Relaxed structures from a DFT study of these cases:
- an O vacancy with added 2 H near the interface of amorphous Al2O3 on amorphous InGaZnO4
- an O vacancy near the interface of amorphous Al2O3 on amorphous InGaZnO4

They can include metastable forms and reference structures, such as a clean host or a free molecule. Learned potentials proposed many of the starting structures, and made any amorphous part.

A periodic cell (Al52Ga20H2In20O157Zn20, charge +2), relaxed in r2SCAN:
271
Lattice="11 0 0 0 11 0 0 0 25.6374" pbc="T T T"
Ga 8.413 3.799 0.229
O 7.645 9.47 0.157
O 0.298 9.88 0.235
In 2.62 3.966 0.544
O 5.758 7.162 0.632
Zn 3.559 0.533 0.725
Zn 7.143 0.219 0.908
In 9.455 9.039 1.048
Ga 5.728 5.273 1.11
O 9.019 5.362 1.094
In 3.625 7.522 1.085
O 1.433 7.701 1.107
O 5.796 3.208 1.198
In 0.006 6.121 1.182
O 3.876 5.406 1.331
O 9.093 2.695 1.563
Zn 0.008 2.874 1.61
O 3.357 9.782 1.595
O 0.379 0.946 1.725
O 3.043 2.191 1.653
Zn 1.479 9.619 1.858
O 0.97 4.439 2.168
O 5.81 0.271 2.372
O 8.741 10.631 2.384
O 9.656 7.544 2.535
Ga 5.797 2.106 2.601
O 6.416 5.538 2.88
Zn 8.466 5.806 2.954
Ga 10.333 0.292 3.077
O 4.322 7.686 3.098
Ga 2.832 2.017 3.461
Zn 8.861 2.888 3.477
O 0.368 9.72 3.478
In 4.268 9.86 3.515
O 1.049 6.696 3.668
O 7.187 2.071 3.806
O 4.588 2.666 3.909
Zn 4.991 4.69 3.992
Ga 1.335 4.856 3.981
Ga 10.737 7.962 3.984
O 2.88 0.335 4.139
In 7.367 10.926 4.177
O 9.374 4.546 4.253
Zn 2.877 7.098 4.263
In 6.048 7.315 4.317
O 1.608 2.993 4.371
O 10.08 1.455 4.47
O 6.026 9.382 4.487
O 3.201 5.172 4.569
O 7.947 6.887 5.004
Zn 1.575 10.173 5.039
O 2.935 8.814 5.121
Ga 5.688 2.427 5.537
O 6.175 4.223 5.535
O 8.784 10.057 5.466
Zn 0.114 2.955 5.671
O 10.665 8.12 5.779
O 0.849 4.917 5.904
O 6.575 0.903 5.955
In 8.295 4.976 5.966
O 5.046 6.814 6.128
In 2.78 4.067 6.415
In 9.763 0.55 6.492
O 4.116 2.34 6.602
In 8.671 8.235 6.599
O 0.819 10.747 6.737
Zn 0.284 6.534 6.763
In 3.861 8.284 6.937
O 9.709 2.638 7.023
Zn 2.719 0.928 7.109
O 1.482 2.536 7.194
O 4.134 10.386 7.312
Zn 5.654 5.386 7.368
O 9.399 6.302 7.397
O 1.732 7.68 7.628
In 6.339 10.819 7.677
O 7.428 4.43 7.793
O 7.034 8.813 7.788
Ga 0.8 9.294 7.913
O 8.425 0.414 8.149
O 4 4.518 8.063
In 8.073 2.555 8.513
O 6.057 1.878 8.64
Ga 4.39 2.709 8.568
O 10.107 9.052 8.651
In 0.23 3.061 8.805
Zn 8.514 5.53 9.03
O 4.187 8.306 9.048
O 3.32 1.161 9.11
Ga 3.859 10.201 9.223
O 5.947 6.104 9.266
O 1.943 9.765 9.355
O 10.924 1.137 9.565
Zn 2.243 7.588 9.589
In 6.306 8.141 9.64
O 9.427 3.825 9.657
O 5.682 10.373 9.828
O 1.672 3.924 10.018
In 9.34 10.934 10.013
Zn 1.639 0.536 10.085
O 8.309 7.074 10.247
Ga 9.978 7.914 10.17
Ga 4.679 5.283 10.294
O 4.524 3.418 10.4
O 0.478 6.931 10.409
Zn 6.094 1.272 10.536
O 8.041 1.527 10.577
O 3.196 6.39 10.767
Ga 2.864 3.035 11.196
O 9.721 9.376 11.338
In 1.174 5.323 11.611
O 2.176 1.419 11.674
In 9.178 2.872 11.697
O 3.412 9.335 11.779
O 5.431 5.906 12.009
Zn 7.527 6.283 11.966
Ga 4.237 7.488 11.957
O 5.922 8.454 11.976
O 5.198 1.196 12.21
O 10.983 3.604 12.288
Zn 5.049 10.296 12.314
O 8.123 4.544 12.424
O 2.793 4.225 12.584
O 10.066 1.043 12.723
Ga 0.883 1.311 12.947
Ga 9.796 8.976 13.148
O 8.334 7.733 13.283
Ga 2.295 9.119 13.251
Zn 4.351 4.892 13.4
O 0.553 8.294 13.405
O 3.262 7.376 13.501
Ga 5.912 2.019 13.637
O 0.514 5.613 13.649
O 7.756 2.179 13.749
Ga 6.709 8.431 13.774
O 1.522 10.769 13.784
O 5.833 3.817 14.051
Al 0.059 3.967 14.069
Al 7.729 4.039 14.063
O 6.275 10.183 14.062
O 0.907 2.422 14.382
Al 0.652 7.006 14.626
In 9.3 1.083 14.743
O 9.523 9.957 14.673
O 9.426 3.748 14.86
O 7.466 5.569 15.053
O 3.102 9.274 15.106
O 5.727 7.617 15.244
O 5.315 1.446 15.338
Al 3.633 7.537 15.302
O 4.11 5.713 15.368
Al 1.907 10.504 15.485
Al 6.194 10.939 15.643
O 1.972 6.788 15.738
O 10.265 7.284 15.661
Al 5.819 5.736 15.818
O 3.072 3.409 15.866
O 0.666 4.25 16.043
Al 8.694 6.517 15.956
Al 1.425 2.501 16.087
Al 2.423 5.057 16.071
O 7.821 0.373 16.218
Al 9.847 9.004 16.183
O 2.313 0.975 16.296
Al 4.671 2.824 16.316
O 8.174 8.233 16.306
O 0.535 9.723 16.342
O 10.568 1.887 16.61
Al 9.859 3.629 16.666
O 5.782 4.149 16.763
O 5.551 9.782 16.822
Al 6.536 8.237 16.928
O 8.991 5.224 17.178
O 8.119 2.887 17.276
O 3.92 7.731 17.29
O 6.625 6.415 17.412
Al 7.323 4.424 17.584
Al 7.896 1.222 17.751
Al 4.187 9.365 17.847
O 4.442 1.992 17.863
O 2.366 5.241 17.871
O 2.735 10.26 17.919
Al 1.054 9.583 18.014
Al 2.843 1.146 18.072
O 1.596 2.51 18.097
Al 2.728 6.892 18.296
O 10.046 9.037 18.318
O 10.426 3.625 18.521
O 1.293 7.896 18.483
Al 10.884 1.801 18.579
O 6.549 0.526 18.685
O 6.863 8.542 18.721
O 9.243 0.928 18.826
Al 1.204 4.24 18.791
O 0.522 10.997 18.962
Al 7.245 6.802 19.142
Al 10.664 7.452 19.214
O 7.492 4.767 19.331
Al 5.209 1.56 19.433
Al 9.417 4.964 19.403
O 8.994 6.784 19.406
Al 9.751 10.388 19.482
O 0.189 5.709 19.604
O 4.617 9.384 19.64
O 3.488 0.968 19.843
Al 6.438 9.979 19.771
O 3.54 6.75 19.862
O 0.548 1.928 20.404
O 6.013 2.849 20.442
O 2.063 4.133 20.378
O 6.01 6.43 20.377
H 8.076 10.168 20.483
Al 4.881 7.792 20.695
Al 0.897 0.212 20.785
Al 6.153 4.668 20.8
O 0.091 8.126 20.818
O 5.694 0.369 20.915
O 2.127 9.878 20.881
Al 3.815 10.563 20.93
Al 3.006 5.511 21.008
O 9.65 4.375 21.066
O 10.251 10.56 21.157
O 6.334 8.826 21.347
Al 1.444 2.907 21.51
H 10.466 7.773 21.492
Al 0.12 5.479 21.607
O 4.402 4.604 21.658
Al 6.532 1.734 21.794
Al 1.745 8.28 21.771
O 1.732 6.404 21.852
O 3.677 8.213 21.989
Al 7.635 9.587 22.166
O 8.214 2.146 22.338
O 7.164 4.762 22.322
Al 8.714 3.876 22.434
O 2.801 2.381 22.527
O 0.994 0.52 22.568
O 0.627 3.998 22.615
O 10.041 6.439 22.575
O 3.927 10.904 22.762
Al 10.613 10.263 22.911
Al 4.178 3.395 22.961
O 9.095 9.082 22.96
O 7.076 0.019 23.127
O 5.624 2.381 23.152
Al 2.509 0.803 23.348
O 0.825 8.913 23.259
O 5.088 6.405 23.581
Al 4.2 7.863 23.633
Al 6.628 5.707 23.743
Al 9.354 7.466 23.724
Al 5.356 10.792 23.829
Al 8.387 1.173 23.852
O 9.349 3.916 24.13
O 9.934 0.406 24.207
O 7.663 7.111 24.16
O 5.438 9.067 24.203
Al 0.146 3.923 24.299
O 4.091 3.495 24.711
O 2.868 8.019 24.731
O 2.151 0.501 24.994
Al 1.085 8.376 25.004
Al 5.723 2.611 25.087
O 6.734 4.566 25.126
O 7.523 1.898 25.199
O 1.051 5.111 25.207
O 10.327 7.621 25.187
Al 6.637 8.181 25.19
O 5.185 0.801 25.255
O 0.485 2.516 25.275
Al 0.431 0.715 25.518

A periodic cell (Al52Ga20H2In20O157Zn20, charge +2), relaxed in r2SCAN:
271
Lattice="11 0 0 0 11 0 0 0 25.6374" pbc="T T T"
Ga 8.415 3.827 0.229
O 7.648 9.481 0.177
O 0.303 9.896 0.234
In 2.624 3.977 0.512
O 5.733 7.22 0.645
Zn 3.522 0.545 0.729
Zn 7.083 0.207 0.911
Ga 5.723 5.301 1.121
O 9.009 5.396 1.088
In 3.617 7.555 1.084
O 1.459 7.71 1.057
In 9.47 9.065 1.063
O 5.798 3.235 1.231
In 0.011 6.139 1.167
O 3.873 5.435 1.273
O 3.042 2.218 1.643
O 9.1 2.724 1.56
Zn 0.015 2.892 1.601
O 3.359 9.803 1.612
O 0.37 0.963 1.714
Zn 1.481 9.637 1.855
O 0.975 4.462 2.149
O 5.813 0.285 2.411
O 8.744 10.643 2.391
O 9.669 7.558 2.535
Ga 5.815 2.122 2.629
O 6.412 5.566 2.878
Zn 8.474 5.826 2.961
Ga 10.337 0.309 3.077
O 4.326 7.699 3.096
Ga 2.836 2.038 3.456
Zn 8.877 2.902 3.477
O 0.373 9.732 3.47
In 4.269 9.876 3.535
O 1.065 6.717 3.643
O 7.208 2.085 3.819
O 4.59 2.68 3.917
Zn 5.004 4.704 4.012
Ga 1.339 4.874 3.967
Ga 10.748 7.972 3.986
O 2.873 0.354 4.13
In 7.377 10.937 4.191
O 1.598 3.01 4.348
O 9.38 4.565 4.251
Zn 2.888 7.109 4.27
In 6.051 7.332 4.328
O 10.088 1.466 4.473
O 6.03 9.394 4.499
O 3.205 5.181 4.559
O 7.951 6.895 5.007
Zn 1.576 10.189 5.038
O 2.937 8.83 5.121
O 6.182 4.229 5.539
O 8.794 10.069 5.476
Ga 5.683 2.437 5.557
Zn 0.115 2.971 5.666
O 10.672 8.127 5.777
O 0.854 4.936 5.888
O 6.566 0.909 5.958
In 8.305 4.981 5.972
O 5.036 6.817 6.125
In 2.778 4.083 6.416
In 9.771 0.564 6.505
O 4.107 2.35 6.604
In 8.68 8.245 6.611
O 0.824 10.755 6.737
Zn 0.29 6.542 6.769
In 3.861 8.294 6.943
O 9.701 2.655 7.014
Zn 2.712 0.938 7.115
O 1.475 2.55 7.183
O 4.131 10.395 7.312
Zn 5.657 5.4 7.377
O 9.408 6.306 7.397
O 1.736 7.688 7.625
In 6.34 10.824 7.684
O 7.43 4.442 7.795
O 7.033 8.815 7.79
Ga 0.802 9.301 7.915
O 4 4.527 8.057
O 8.425 0.421 8.152
In 8.071 2.563 8.517
O 6.054 1.889 8.639
Ga 4.386 2.718 8.572
O 10.107 9.051 8.644
In 0.229 3.067 8.806
Zn 8.521 5.534 9.035
O 4.188 8.315 9.05
O 3.313 1.17 9.107
Ga 3.859 10.21 9.224
O 5.943 6.112 9.267
O 1.943 9.769 9.357
O 10.922 1.129 9.531
Zn 2.244 7.593 9.592
In 6.306 8.148 9.65
O 9.428 3.827 9.655
O 5.682 10.386 9.821
O 1.672 3.928 10.013
In 9.338 10.94 10.023
Zn 1.631 0.538 10.084
O 8.312 7.078 10.243
Ga 9.98 7.919 10.172
Ga 4.682 5.287 10.302
O 4.52 3.423 10.398
O 0.479 6.933 10.403
Zn 6.091 1.278 10.542
O 8.039 1.532 10.576
O 3.197 6.393 10.764
Ga 2.858 3.034 11.195
O 9.727 9.379 11.341
In 1.172 5.327 11.614
O 2.17 1.417 11.669
In 9.181 2.867 11.703
O 3.409 9.334 11.784
O 5.433 5.91 12.007
Zn 7.532 6.283 11.966
Ga 4.237 7.492 11.956
O 5.92 8.459 11.963
O 5.193 1.202 12.214
O 10.987 3.605 12.281
Zn 5.036 10.302 12.337
O 8.129 4.543 12.412
O 2.789 4.226 12.578
O 10.068 1.038 12.721
Ga 0.887 1.296 12.954
Ga 9.794 8.973 13.156
O 8.33 7.733 13.269
Ga 2.29 9.103 13.256
Zn 4.342 4.897 13.394
O 0.547 8.283 13.408
O 3.258 7.358 13.494
Ga 5.905 2.029 13.643
O 7.753 2.175 13.738
O 0.512 5.609 13.65
Ga 6.706 8.423 13.769
O 1.526 10.758 13.785
O 5.842 3.833 14.034
Al 0.068 3.96 14.067
Al 7.741 4.033 14.052
O 6.266 10.173 14.054
O 0.928 2.422 14.371
Al 0.64 6.999 14.638
In 9.295 1.074 14.746
O 9.517 9.946 14.684
O 9.434 3.731 14.847
O 7.48 5.551 15.046
O 3.107 9.258 15.094
O 5.719 7.585 15.222
O 5.305 1.438 15.334
Al 3.63 7.52 15.3
O 4.098 5.693 15.361
Al 1.914 10.486 15.489
Al 6.186 10.928 15.639
O 1.968 6.778 15.739
O 10.25 7.272 15.671
Al 5.816 5.681 15.781
O 3.063 3.393 15.871
O 0.664 4.239 16.04
Al 8.679 6.508 15.978
Al 1.423 2.482 16.086
Al 2.416 5.043 16.071
O 7.811 0.369 16.207
Al 9.839 8.992 16.206
O 2.314 0.959 16.303
Al 4.646 2.789 16.335
O 8.151 8.22 16.31
O 0.546 9.7 16.329
O 10.575 1.874 16.587
Al 9.858 3.611 16.657
O 5.771 4.107 16.744
O 5.539 9.762 16.797
Al 6.496 8.193 16.904
O 8.117 2.88 17.249
O 8.998 5.204 17.185
O 3.926 7.715 17.289
O 6.633 6.351 17.379
Al 7.31 4.409 17.564
Al 7.882 1.218 17.742
O 4.418 1.975 17.884
O 2.364 5.228 17.87
Al 4.201 9.352 17.858
O 2.735 10.236 17.925
Al 1.037 9.573 18.014
Al 2.827 1.116 18.09
O 1.59 2.491 18.103
Al 2.731 6.878 18.299
O 10.056 9.02 18.267
O 10.426 3.606 18.512
O 1.298 7.885 18.497
Al 10.875 1.775 18.571
O 6.529 0.52 18.662
O 6.741 8.455 18.695
O 9.244 0.939 18.796
Al 1.202 4.223 18.783
O 0.507 10.987 18.954
Al 7.222 6.761 19.126
Al 10.646 7.439 19.177
O 7.475 4.736 19.32
Al 5.203 1.515 19.441
Al 9.409 4.949 19.365
O 8.977 6.769 19.369
Al 9.635 10.355 19.468
O 0.182 5.698 19.589
O 4.614 9.373 19.649
Al 6.508 9.941 19.782
O 3.492 0.933 19.865
O 3.553 6.718 19.864
H 8.14 10.002 20.075
O 0.521 1.913 20.41
O 2.066 4.122 20.376
O 6.008 6.39 20.391
O 6.012 2.815 20.461
Al 4.904 7.784 20.654
Al 0.823 0.185 20.777
Al 6.153 4.633 20.796
O 0.052 8.097 20.797
O 5.731 0.321 20.919
O 2.077 9.865 20.882
Al 3.783 10.499 20.924
O 9.622 4.399 21.046
Al 3.012 5.492 21.02
O 10.193 10.524 21.141
O 6.4 8.801 21.324
H 10.371 7.843 21.447
Al 1.416 2.904 21.496
Al 0.1 5.497 21.582
O 4.4 4.559 21.694
Al 6.595 1.671 21.755
O 1.73 6.409 21.841
Al 1.702 8.274 21.75
O 3.688 8.261 21.94
O 8.218 2.193 22.346
Al 8.715 3.921 22.438
O 7.124 4.743 22.352
O 2.746 2.347 22.535
O 0.918 0.48 22.573
O 0.604 4.007 22.593
O 10.017 6.391 22.616
Al 7.266 9.304 22.731
O 3.875 10.877 22.768
Al 4.174 3.288 22.932
Al 10.507 10.247 22.894
O 9 9.079 23.038
O 7.107 0.072 23.142
O 5.541 2.127 23.134
O 0.758 8.885 23.244
Al 2.435 0.758 23.323
O 5.084 6.509 23.585
Al 4.237 7.991 23.578
Al 5.357 0.086 23.737
Al 6.586 5.732 23.736
Al 9.378 7.467 23.741
Al 8.391 1.217 23.851
O 5.69 9.161 23.972
O 9.345 3.94 24.14
O 7.631 7.169 24.117
O 9.909 0.416 24.232
Al 0.145 3.946 24.281
O 4.14 3.478 24.68
O 2.945 8.207 24.718
O 2.134 0.514 24.989
Al 1.103 8.424 24.987
O 6.714 4.624 25.144
O 7.509 1.966 25.185
Al 5.725 2.622 25.153
O 1.067 5.13 25.183
O 10.325 7.633 25.215
Al 6.642 8.198 25.231
O 5.205 0.798 25.337
O 0.486 2.539 25.262
Al 0.407 0.733 25.503

A periodic cell (Al52Ga20H2In20O157Zn20, charge +2), relaxed in r2SCAN:
271
Lattice="11 0 0 0 11 0 0 0 25.6374" pbc="T T T"
O 7.591 9.555 0.224
O 0.125 10.166 0.175
Ga 8.319 3.777 0.275
In 2.609 4.006 0.425
O 5.832 7.248 0.522
Zn 3.568 0.589 0.645
Zn 6.882 0.27 0.69
Ga 5.749 5.352 1.034
In 3.787 7.618 1.044
O 1.575 7.694 1.016
O 5.815 3.273 1.137
O 9.091 5.288 1.148
In 9.381 9.169 1.144
O 3.897 5.456 1.201
In 10.965 6.308 1.426
Zn 1.449 9.602 1.521
O 3.354 9.847 1.516
O 3.174 2.273 1.599
O 9.048 2.669 1.597
Zn 10.88 3.178 1.703
O 0.453 1.259 1.782
O 1.054 4.616 2.119
O 5.769 0.352 2.332
O 8.815 10.706 2.501
Ga 5.732 2.184 2.553
O 9.594 7.623 2.651
O 6.411 5.637 2.828
Ga 10.425 0.42 3.039
Zn 8.427 5.841 2.964
O 4.366 7.777 3.071
O 0.445 9.799 3.341
Ga 2.83 2.107 3.382
In 4.268 9.969 3.446
Zn 8.809 2.907 3.509
O 1.017 6.813 3.63
O 7.105 2.146 3.806
O 4.575 2.784 3.892
Zn 5.023 4.781 3.965
Ga 1.397 4.966 3.961
Ga 10.739 8.128 4.019
O 2.914 0.453 4.125
Zn 2.877 7.22 4.195
In 7.4 10.995 4.162
O 1.606 3.098 4.278
O 9.357 4.578 4.25
In 6.066 7.426 4.329
O 10.095 1.52 4.487
O 3.231 5.297 4.543
O 6.014 9.495 4.466
O 7.939 6.961 5.05
Zn 1.594 10.28 4.96
O 2.95 8.912 5.081
Ga 5.756 2.499 5.479
O 6.2 4.317 5.52
O 8.773 10.099 5.505
Zn 0.126 3.017 5.596
O 10.705 8.231 5.815
O 0.888 4.992 5.871
O 6.683 1.009 5.986
In 8.303 5.046 5.971
O 5.066 6.909 6.13
In 2.83 4.135 6.375
In 9.77 0.601 6.493
O 4.186 2.417 6.576
In 8.688 8.297 6.643
Zn 0.326 6.601 6.745
O 0.835 10.813 6.684
In 3.872 8.386 6.904
Zn 2.774 1.002 7.04
O 9.749 2.695 7.019
O 1.526 2.579 7.087
O 4.176 10.493 7.276
Zn 5.673 5.476 7.366
O 9.445 6.359 7.386
O 1.771 7.756 7.595
In 6.397 10.903 7.694
O 7.449 4.492 7.803
O 7.059 8.89 7.841
Ga 0.806 9.355 7.848
O 4.021 4.584 8.044
O 8.477 0.477 8.194
In 8.098 2.612 8.522
Ga 4.44 2.772 8.531
O 6.094 1.933 8.671
In 0.255 3.063 8.694
O 10.134 9.117 8.651
Zn 8.551 5.596 9.018
O 4.207 8.421 9.021
O 3.318 1.26 9.109
Ga 3.893 10.325 9.174
O 5.958 6.182 9.267
O 1.972 9.847 9.295
O 10.936 1.202 9.591
O 9.497 3.891 9.618
Zn 2.303 7.753 9.57
In 6.295 8.222 9.68
O 5.677 10.482 9.855
O 1.676 3.855 9.969
In 9.361 0.002 10.089
Zn 1.636 0.561 10.096
Ga 10.005 7.979 10.162
Ga 4.712 5.324 10.289
O 8.354 7.11 10.25
O 4.559 3.458 10.37
O 0.548 7.047 10.372
Zn 6.127 1.367 10.61
O 8.082 1.622 10.612
O 3.215 6.456 10.712
Ga 2.906 2.978 11.13
In 1.327 5.403 11.41
O 9.803 9.403 11.397
In 9.3 3.029 11.623
O 2.167 1.408 11.714
Zn 7.511 6.259 11.944
O 5.878 8.502 11.935
O 3.347 9.33 11.867
O 5.406 5.939 12.004
Ga 4.219 7.525 11.986
O 5.199 1.289 12.285
O 10.845 4.258 12.329
O 2.777 4.238 12.448
O 8.006 4.476 12.373
Zn 4.973 10.367 12.369
O 10.103 1.28 12.701
Ga 0.929 1.245 13.043
O 8.263 7.683 13.217
Ga 9.79 8.806 13.182
Ga 2.221 8.998 13.312
Zn 4.236 4.953 13.364
O 3.218 7.291 13.521
O 0.515 8.021 13.504
Ga 5.849 2.116 13.768
Ga 6.664 8.411 13.759
O 1.359 10.643 13.828
O 7.694 2.215 13.917
Al 0.09 4.015 14.044
O 6.212 10.164 14.035
O 5.78 3.955 14.117
Al 7.814 4.042 14.068
O 0.97 2.522 14.334
O 1.157 5.324 14.472
In 9.222 0.974 14.725
O 9.486 9.844 14.652
O 9.504 3.887 14.85
Al 0.689 6.938 14.937
O 7.464 5.506 15.055
O 5.641 7.536 15.139
O 3.061 9.227 15.088
O 3.998 5.64 15.325
Al 3.677 7.502 15.34
O 5.224 1.412 15.4
Al 1.83 10.402 15.54
Al 5.737 5.376 15.614
Al 6.12 10.885 15.64
O 10.157 7.161 15.748
O 2.937 3.281 15.887
Al 2.321 4.964 15.964
Al 1.28 2.352 16.132
Al 8.559 6.418 16.132
O 2.009 6.95 16.108
O 7.758 0.24 16.2
Al 9.739 8.907 16.229
O 2.233 0.87 16.341
O 10.423 1.743 16.323
O 8.037 8.162 16.327
O 0.474 9.612 16.37
Al 4.468 2.677 16.465
O 0.566 4.012 16.603
Al 9.756 3.443 16.707
O 5.638 3.981 16.783
O 5.461 9.716 16.762
Al 6.325 8.064 16.866
O 7.99 2.781 17.175
O 8.895 5.051 17.267
O 6.599 6.227 17.305
O 4.03 7.686 17.31
Al 7.181 4.293 17.589
Al 7.793 1.135 17.71
O 2.478 5.093 17.787
Al 4.164 9.335 17.873
O 4.247 1.911 18.028
Al 2.581 6.819 18.028
O 2.645 10.149 17.985
Al 0.941 9.493 18.083
Al 2.719 0.99 18.224
O 10.028 8.894 18.23
O 1.398 2.217 18.27
Al 1.043 4.188 18.451
O 6.388 0.482 18.591
O 1.283 7.879 18.641
O 10.197 3.36 18.657
O 6.54 8.32 18.683
O 9.176 0.883 18.753
Al 10.784 1.699 18.963
O 0.049 5.64 18.954
Al 7.118 6.653 19.057
Al 9.374 4.947 19.224
Al 10.581 7.327 19.209
O 0.347 10.811 19.173
O 7.333 4.689 19.33
O 8.841 6.752 19.314
H 8.038 9.833 19.324
Al 9.53 10.258 19.308
Al 5.127 1.398 19.549
O 3.391 6.591 19.717
O 4.606 9.317 19.667
Al 6.485 9.921 19.692
O 3.477 0.676 19.991
O 1.799 4.072 20.232
O 5.963 6.429 20.432
Al 4.646 7.6 20.383
O 5.973 2.749 20.46
O 0.317 1.684 20.746
Al 6.09 4.592 20.796
Al 2.872 5.339 20.841
O 5.977 0.234 20.954
O 9.643 4.728 21.013
O 10.832 7.467 21.006
O 1.8 9.604 20.995
Al 3.552 10.157 21.033
O 9.713 10.351 21.109
Al 0.476 10.909 21.063
H 7.42 8.05 21.228
O 7.168 8.975 21.355
Al 1.262 2.944 21.474
O 4.291 4.458 21.54
Al 6.715 1.677 21.74
Al 10.995 5.719 21.738
Al 1.344 8.057 21.79
O 3.906 8.386 21.803
O 1.801 6.298 21.906
O 8.329 2.323 22.193
O 7.152 4.762 22.3
Al 8.385 9.951 22.252
Al 8.787 4.044 22.381
O 2.609 2.296 22.463
O 0.522 4.048 22.596
O 3.835 10.867 22.744
O 0.861 0.031 22.814
Al 4.108 3.205 22.813
O 5.559 2.137 23.05
O 7.393 0.213 23.107
Al 2.398 0.732 23.314
O 10.088 5.957 23.297
O 5.179 6.466 23.341
Al 4.383 7.957 23.441
O 0.845 8.429 23.51
O 9.38 9.168 23.464
Al 5.476 10.978 23.57
Al 6.666 5.774 23.685
Al 8.611 1.649 23.868
Al 9.444 7.432 23.982
O 5.558 9.213 24.017
Al 10.892 10.04 23.99
O 7.699 7.185 24.094
O 9.289 3.641 24.15
Al 0.019 4.383 24.249
O 10.047 0.819 24.415
O 4.098 3.472 24.564
O 3.149 7.808 24.645
Al 1.443 7.389 24.856
O 2.084 0.783 25.006
Al 5.683 2.629 25.032
O 6.753 4.694 25.108
O 1.115 5.6 25.052
Al 6.68 8.306 25.068
O 5.217 0.789 25.18
O 7.456 2.055 25.159
O 0.643 3.053 25.389
O 10.207 7.636 25.533
Al 0.426 1.166 25.608
